Relaxed structures: Fm-3m Ag(100) on Pn-3m SiC2N4(100)

5 cells of Ag(100) on 1 of SiC2N4(100), with [031] along [010]; the film is strained by +2.9% and +2.9% in the plane and −4.0% along its normal. The learned potential PET-MAD placed the film on the substrate, for up to three pairs of terminations. DFT then relaxed up to 6 Å on each side of the interface, with the rest of the substrate held and the rest of the film rigid, and the same atoms of each slab alone.

The strained slab of Fm-3m Ag(100) alone (Ag30), relaxed in r2SCAN+rVV10:
30
Lattice="6.6394 0 0 0 6.6394 0 0 0 23.04" pbc="T T F"
Ag 5.699 0.64 6.655
Ag 1.716 1.968 6.655
Ag 4.371 3.296 6.655
Ag 0.388 4.624 6.655
Ag 3.043 5.952 6.655
Ag 3.709 1.303 8.574
Ag 6.365 2.631 8.574
Ag 2.382 3.959 8.574
Ag 5.037 5.287 8.574
Ag 1.054 6.615 8.574
Ag 5.703 0.638 10.543
Ag 1.719 1.966 10.543
Ag 4.375 3.294 10.543
Ag 0.391 4.622 10.543
Ag 3.047 5.95 10.543
Ag 3.712 1.302 12.497
Ag 6.368 2.63 12.497
Ag 2.385 3.958 12.497
Ag 5.04 5.286 12.497
Ag 1.057 6.614 12.497
Ag 5.701 0.637 14.466
Ag 1.717 1.965 14.466
Ag 4.373 3.293 14.466
Ag 0.39 4.621 14.466
Ag 3.045 5.949 14.466
Ag 3.707 1.303 16.385
Ag 6.363 2.631 16.385
Ag 2.379 3.958 16.385
Ag 5.035 5.286 16.385
Ag 1.051 6.614 16.385
